CaCu2In2S5 (P1)

CaCu2In2S5 was derived from MgCu2In2S5 (Cm; itself a constructed crystal) by rearranging the Mg and In atoms into a pattern of space group P1, then replacing Mg by Ca.

VASP relaxed the cell in r2SCAN, with PBE PAW potentials (S, Ca_sv, Cu, In_d), a 500 eV cutoff, Gaussian smearing of 0.02 eV. That geometry also served for the hybrid HSE06 (VASP).

Computing times, on virtual CPUs of a shared AMD EPYC server
Method | k-points | One run
r2SCAN (VASP) | 4×4×2 | not given
r2SCAN (GPAW) | 4×4×2 | 23 min on 8 CPUs
HSE06 (VASP) | 2×2×1 | not given
HSEsol (VASP) | 2×2×1 | not given
One run is the wall time to compute the 20-atom cell from scratch, at fixed geometry with those k-points, plus any analysis of its bands, orbitals and charges, which differs between methods.

The formation energy's elemental references include the S8 molecule.

The crystal is triclinic (P1). Its primitive cell in extended XYZ format, in Å:
20
Lattice="-1.4538 -4.0844 5.2398 1.463 -4.0731 -5.2287 10.685 2.0273 0.2002" pbc="T T T"
Ca 2.6 -2.066 -2.187
Ca 8.153 -0.011 2.076
In 1.386 -2.044 3.14
In 7.961 -4.088 2.309
In 4.161 0.038 1.031
In 4.224 -4.152 1.13
S 9.13 -1.98 -1.506
S 7.629 -2.11 3.72
S 5.339 -2.081 -2.654
S 3.87 -2.026 2.524
S 10.172 -4.077 1.215
S 0.075 -2.02 1.102
S 6.351 -0.011 0.042
S 6.492 -4.081 0.212
S 2.353 -4.225 -0.544
S 0.817 -3.953 4.623
Cu 10.614 -6.115 0.232
Cu 10.627 -2.036 0.248
Cu 6.936 -2.063 -0.864
Cu 6.901 -6.109 -0.847

Method | Band gap (eV) | Formation energy (eV/atom) | Volume per atom (Å³) | Harmonic-mean electron mass (m_e)
r2SCAN | 0.48 | −0.900 | 22.94 | 0.171
HSE06 | 1.29 | n/a | n/a | n/a

In r2SCAN the gap is direct; the valence edge is mainly Cu d and S p; the conduction edge is mainly In s, S s and S p.

At 0 K, the machine-learned potential PET-OMAD-S finds no imaginary vibration in a supercell of 80 atoms.